Relaxed structures: amorphous Co59Ta20Fe15B6

A learned potential made each cell by melting and quenching, and DFT then relaxed it at 0 K.

A cell of the glass, with its volume free (B6Co58Fe15Ta20), relaxed in r2SCAN:
99
Lattice="10.631 0 0 0 10.631 0 0 0 10.631" pbc="T T T"
Co 9.217 2.637 0.108
Co 2.82 3.299 0.094
Co 4.539 9.562 0.206
Fe 2.253 9.056 0.482
Co 7.135 3.241 0.579
Co 2.478 0.854 0.712
Co 0.97 5.672 0.729
Co 4.944 4.119 1.006
Ta 10.34 0.57 1.162
B 7.973 1.253 1.309
Ta 9.118 5.172 1.348
Ta 8.321 9.289 1.351
Co 6.216 0.189 1.54
Co 10.592 7.819 1.619
B 5.922 8.84 1.555
Ta 0.866 3.159 1.716
Co 7.226 7.197 1.822
Co 2.291 7.226 1.984
Co 2.76 4.798 2.17
Ta 4.75 6.885 2.17
Co 6.882 4.851 2.347
Ta 3.96 2.208 2.35
Fe 3.985 9.99 2.358
Co 6.458 2.436 2.645
Fe 8.893 2.786 2.61
Fe 1.515 9.668 2.689
Co 0.413 5.695 2.994
Co 1.831 1.251 3.12
Co 7.984 0.543 3.23
B 5.563 0.709 3.35
Co 4.791 4.555 3.412
Co 9.887 9.449 3.408
Co 10.288 1.051 3.809
Ta 8.869 7.2 3.759
Ta 6.22 9.068 3.834
Co 0.966 7.735 3.979
Co 3.196 8.494 4.048
Co 8.955 4.721 4.095
Fe 0.452 3.747 4.234
Co 2.675 5.968 4.23
Co 6.583 6.257 4.221
Co 2.799 3.378 4.276
Fe 6.867 3.793 4.482
Ta 3.669 0.455 4.756
Co 4.929 2.563 4.863
Co 6.58 1.007 5.127
Co 1.258 9.919 5.13
Co 4.742 7.222 5.158
Fe 8.423 10.023 5.234
Fe 1.249 1.804 5.393
Ta 8.891 2.309 5.384
Co 0.162 6.024 5.395
Co 10.123 8.373 5.696
Co 7.569 7.807 5.948
Ta 4.716 4.824 6.028
Co 2.067 4.646 6.134
Co 3.813 9.246 6.343
Co 5.976 9.666 6.266
Ta 7.92 5.304 6.429
Ta 2.031 7.53 6.425
Co 3.122 2.601 6.626
Fe 10.172 0.293 6.689
Co 6.634 2.992 6.711
Fe 10.352 4.227 6.755
Co 2.24 0.219 7.04
B 8.901 9.01 7.141
Co 7.744 0.458 7.381
Ta 5.014 1.191 7.393
B 1.127 5.707 7.643
B 7.207 8.887 7.646
Fe 0.812 2.176 7.651
Fe 9.89 6.866 7.656
Ta 5.297 7.47 7.683
Co 0.276 9.046 7.909
Co 6.099 5.082 8.048
Co 3.363 5.906 8.019
Ta 8.903 2.591 8.189
Co 7.656 7.008 8.422
Co 2.112 3.956 8.45
Co 3.578 9.705 8.674
Fe 4.403 3.674 8.807
Co 5.963 9.969 8.844
Co 2.93 1.702 8.905
Co 6.593 2.887 9.033
Co 9.822 0.488 9.179
Co 8.502 9.187 9.157
Co 8.265 4.781 9.281
Fe 1.459 10.556 9.319
Ta 1.503 7.18 9.406
Ta 0.028 4.636 9.507
Co 4.021 7.582 9.84
Fe 7.559 0.748 9.939
Co 0.803 2.199 9.974
Co 6.5 8.295 10.333
Co 10.539 8.974 10.279
Ta 4.898 1.393 10.366
Ta 6.344 5.822 10.414
Co 9.052 7.078 10.357
Co 3.372 5.56 10.598

A cell of the glass, with its volume free (B6Co60Fe15Ta20), relaxed in r2SCAN:
101
Lattice="10.6585 0 0 0 10.6585 0 0 0 10.6585" pbc="T T T"
Co 6.043 7.769 0.049
Co 9.276 8.96 0.049
Ta 3.652 2.806 0.282
Co 9.322 0.779 0.419
Co 2.318 6.19 0.447
Fe 7.024 9.955 0.447
Co 8.3 4.53 0.531
Co 5.315 0.877 0.626
Co 9.268 6.631 0.975
Co 1.968 9.189 0.953
Co 9.917 3.062 1.246
Co 1.531 3.783 1.151
B 7.924 8.174 1.327
Fe 1.176 1.476 1.394
Fe 7.448 1.853 1.413
Co 7.06 6.359 1.473
Ta 4.357 9.18 1.646
Ta 5.988 4.268 1.733
Co 4.703 6.714 1.901
Co 0.021 10.276 1.868
Co 3.218 0.661 1.976
Co 10.657 8.121 2.296
Ta 3.315 4.786 2.446
Ta 0.351 5.572 2.351
Co 8.428 9.855 2.408
Co 2.228 7.216 2.526
Co 8.602 4.286 2.807
Co 6.409 8.36 2.753
Co 6.196 0.249 2.929
Co 9.438 1.441 2.93
Co 4.759 2.3 2.918
B 6.202 6.399 3.324
Co 2.091 9.407 3.347
Fe 2.459 2.648 3.406
Ta 8.626 7.096 3.445
Co 0.246 3.223 3.489
Co 1.116 0.813 3.706
Fe 6.877 2.787 3.716
Fe 3.667 0.41 4.186
Co 5.081 4.943 4.208
Ta 3.874 7.399 4.284
Ta 10.176 9.557 4.459
Co 8.004 0.633 4.594
Fe 0.769 7.362 4.603
Co 7.429 5.217 4.704
Co 9.956 5.283 4.726
Co 7.644 9.073 4.702
Co 5.233 9.482 4.681
Fe 8.876 3.039 4.848
Ta 2.035 5.199 4.842
Co 5.83 1.275 5.125
Co 6.191 7.22 5.342
Co 10.21 1.264 5.381
Ta 3.865 2.968 5.591
Co 2.211 9.296 5.679
Co 1.974 1.127 5.885
Fe 0.773 3.31 5.946
Co 6.279 3.561 5.917
Co 4.418 5.793 6.355
Ta 8.531 7.452 6.413
B 0.35 8.307 6.464
Fe 4.179 0.424 6.569
Co 9.022 9.981 6.634
Fe 0.196 6.063 6.725
Co 2.455 7.128 6.739
Co 7.985 1.593 6.817
Co 4.308 8.65 6.778
Ta 8.871 4.288 6.926
Ta 6.529 10.003 6.95
B 5.785 1.881 7.071
Co 6.849 5.518 7.142
Co 0.567 10.342 7.134
Co 2.364 4.691 7.223
Fe 10.365 1.793 7.636
B 1.498 8.611 7.874
Ta 2.337 2.132 8.149
Co 2.812 10.172 8.104
Co 6.903 3.174 8.155
Ta 4.669 4.056 8.258
Co 0.26 4.162 8.283
Ta 5.679 7.193 8.267
Co 10.132 8.429 8.321
B 3.439 6.051 8.478
Co 9.091 0.089 8.809
Co 4.726 1.375 8.75
Fe 1.232 6.5 8.759
Co 7.696 8.78 8.81
Ta 8.858 6.385 9.14
Co 6.974 0.892 9.284
Co 5.21 9.686 9.291
Ta 8.809 2.823 9.515
Co 2.316 4.441 9.588
Co 6.731 5.202 9.62
Ta 3.17 8.172 9.569
Ta 0.738 10.348 9.697
Fe 0.664 2.436 9.989
Fe 3.176 0.267 10.321
Co 6.117 2.983 10.332
Co 0 4.958 10.414
Co 4.556 5.555 10.434
Co 0.486 7.625 10.618

A cell of the glass, with its volume free (B6Co58Fe15Ta20), relaxed in r2SCAN:
99
Lattice="10.6107 0 0 0 10.6107 0 0 0 10.6107" pbc="T T T"
B 0.586 5.868 0.145
Fe 9.591 9.11 0.126
Co 4.429 5.736 0.198
Co 5.683 3.215 0.252
Ta 1.891 9.871 0.326
Fe 5.691 7.752 0.382
Co 10.487 0.922 0.455
Co 7.019 5.777 0.472
Fe 7.104 9.784 0.475
Co 9.495 2.926 0.717
Co 3.394 3.595 0.788
Co 2.317 6.024 1.21
Co 3.391 8.069 1.21
Co 2.452 1.409 1.41
Co 6.298 1.231 1.549
Ta 1.022 3.901 1.465
Co 9.338 5.224 1.525
Ta 4.423 10.36 1.721
Co 7.428 3.497 1.835
Ta 0.374 7.571 1.809
Fe 8.2 7.755 1.926
Co 8.579 1.29 2.11
Co 5.369 4.798 2.082
B 4.107 6.407 2.242
Co 9.757 9.917 2.25
Co 4.645 2.521 2.592
Co 5.568 7.896 2.713
B 2.629 2.775 2.887
Co 7.331 5.683 2.903
Fe 1.648 9.682 2.879
Ta 0.425 1.458 3.065
Co 3.194 4.719 3.065
Co 0.792 5.584 3.304
Ta 7.273 9.924 3.279
Fe 9.399 3.703 3.425
Fe 2.525 7.167 3.525
Co 9.388 6.487 3.736
Co 2.893 0.969 3.759
Co 7.038 1.875 3.78
Co 3.743 9.073 3.776
Fe 5.167 0.603 4.119
Co 1.252 3.519 4.236
Co 6.179 3.902 4.183
Fe 7.37 7.671 4.492
Ta 9.895 8.962 4.482
Ta 5.026 6.149 4.57
Co 8.957 0.832 4.684
B 1.86 8.874 4.867
Co 0.918 0.076 5.148
Ta 4.016 3.217 5.183
Co 7.758 5.415 5.166
Co 5.518 8.995 5.153
Co 2.437 5.351 5.269
Co 0.821 7.045 5.274
Co 8.17 3.169 5.38
Co 10.329 4.917 5.463
Co 2.017 2.034 5.677
Co 10.297 2.307 5.948
Fe 3.457 7.768 6.013
Ta 3.361 10.508 6.043
Fe 5.766 1.2 6.363
Ta 9.029 7.097 6.443
Ta 7.496 9.599 6.531
Co 6.181 7.073 6.766
Co 9.774 10.378 6.763
Ta 6.383 4.307 6.921
Co 4.182 5.428 6.891
Ta 1.079 8.75 7.144
Ta 1.454 3.903 7.316
Fe 1.127 1.018 7.435
Ta 8.083 1.748 7.386
Fe 9.217 4.249 7.401
Co 2.067 6.412 7.41
Co 4.983 9.207 7.486
Co 3.449 1.993 7.643
B 4.641 0.539 8.163
Co 10.58 6.162 8.184
Co 9.486 8.349 8.518
Co 5.89 2.337 8.565
Fe 8.034 6.25 8.613
Fe 2.77 10.249 8.613
Co 9.98 2.146 8.845
Co 6.81 8.364 8.773
Co 6.425 0.065 8.851
Ta 4.096 4.017 8.882
Co 5.793 5.983 8.913
Ta 3.732 7.431 8.897
Co 8.673 10.503 9.032
Co 0.332 10.281 9.078
Ta 7.771 3.889 9.606
Co 10.327 4.358 9.643
Co 2.057 5.208 9.584
Ta 1.794 2.206 9.731
Co 1.142 7.702 9.746
Co 4.626 9.58 9.902
Co 4.172 1.374 10.121
Co 7.758 1.544 10.356
Co 9.453 6.718 10.402
B 7.752 7.731 10.431

A cell of the glass, with its volume free (B6Co60Fe15Ta20), relaxed in r2SCAN:
101
Lattice="10.6908 0 0 0 10.6908 0 0 0 10.6908" pbc="T T T"
Co 8.153 1.781 0.051
Co 5.656 2.126 0.192
Fe 3.768 3.607 0.156
Fe 1.255 4.505 0.154
B 7.123 7.311 0.219
Co 10.531 1.191 0.596
Co 1.901 2.208 0.556
Ta 4.799 10.2 0.715
Co 8.737 10.262 0.763
Co 9.404 3.776 0.897
Co 7.348 5.513 0.855
Fe 2.024 10.484 0.862
Co 3.206 5.806 1.089
Co 6.911 9.023 1.265
Fe 3.053 8.242 1.413
Co 0.726 7.874 1.712
Co 6.872 0.656 1.799
Fe 5.14 4.612 1.832
Co 8.687 7.445 1.909
Ta 7.215 3.268 2.141
B 8.898 5.357 2.101
Co 0.241 5.656 2.074
Ta 5.516 7.12 2.052
Fe 10.561 9.922 2.067
Co 0.514 3.169 2.209
Ta 4.446 1.864 2.316
Co 2.768 3.708 2.359
B 2.232 6.636 2.559
Ta 9.286 1.466 2.767
Co 3.606 10.238 2.869
Ta 1.653 1.12 3.04
Co 8.33 9.767 3.17
Co 7.21 5.582 3.29
Co 9.416 3.986 3.528
Co 1.648 9.255 3.511
Co 3.7 7.841 3.727
Co 10.062 8.17 3.723
Ta 5.791 9.687 3.703
Co 3.345 5.431 3.765
Co 5.083 3.612 4.002
Fe 1.111 4.622 4.124
Co 1.287 6.942 4.192
Fe 7.48 7.7 4.231
Ta 6.713 1.569 4.396
Co 10.392 10.558 4.493
Co 0.491 2.33 4.739
Co 9.272 6.152 4.736
Co 4.226 1.103 4.817
Co 2.83 2.96 4.851
Ta 5.329 5.912 5.077
Co 9.037 2.11 5.282
Ta 7.593 4.098 5.302
Fe 3.512 9.544 5.386
Co 8.124 10.587 5.436
Co 1.936 0.569 5.572
Co 5.332 8.159 5.841
Co 9.234 8.53 5.837
Co 10.372 4.253 5.871
Co 3.014 7.023 5.914
Ta 1.056 8.781 5.938
B 7.168 8.899 6.055
Fe 5.193 2.898 6.263
Co 0.404 6.371 6.364
Ta 5.692 0.007 6.637
Co 7.385 6.819 6.603
Ta 2.681 4.721 6.672
Ta 10.356 0.463 7.032
Co 1.242 2.563 7.014
B 9.913 2.735 7.003
Co 3.438 1.659 7.284
Ta 7.826 1.941 7.528
Co 6.458 4.446 7.467
Ta 8.926 5.012 7.701
Co 5.03 6.283 7.712
Co 8.219 9.798 7.681
Fe 3.788 8.239 7.779
Fe 2.337 10.259 7.79
Fe 9.597 7.639 7.981
Co 6.334 8.529 8.043
Co 1.467 7.58 8.18
Co 5.621 1.861 8.531
Co 0.692 5.285 8.485
Fe 4.466 3.844 8.61
Co 4.625 10.252 8.779
Co 2.221 3.181 8.993
Co 7.23 6.441 9.075
Co 2.975 5.545 9.175
Co 9.34 0.328 9.313
Co 1.188 0.854 9.295
Ta 10.18 2.946 9.266
Fe 6.844 10.616 9.601
Co 3.541 1.258 9.846
Ta 7.232 3.868 9.787
Co 8.288 8.586 9.857
Co 2.805 9.093 9.865
Ta 0.155 9.14 9.992
Co 5.371 8.155 10.078
B 3.633 7.155 10.245
Co 5.209 5.685 10.268
Ta 9.575 6.117 10.413
Co 1.466 6.92 10.442
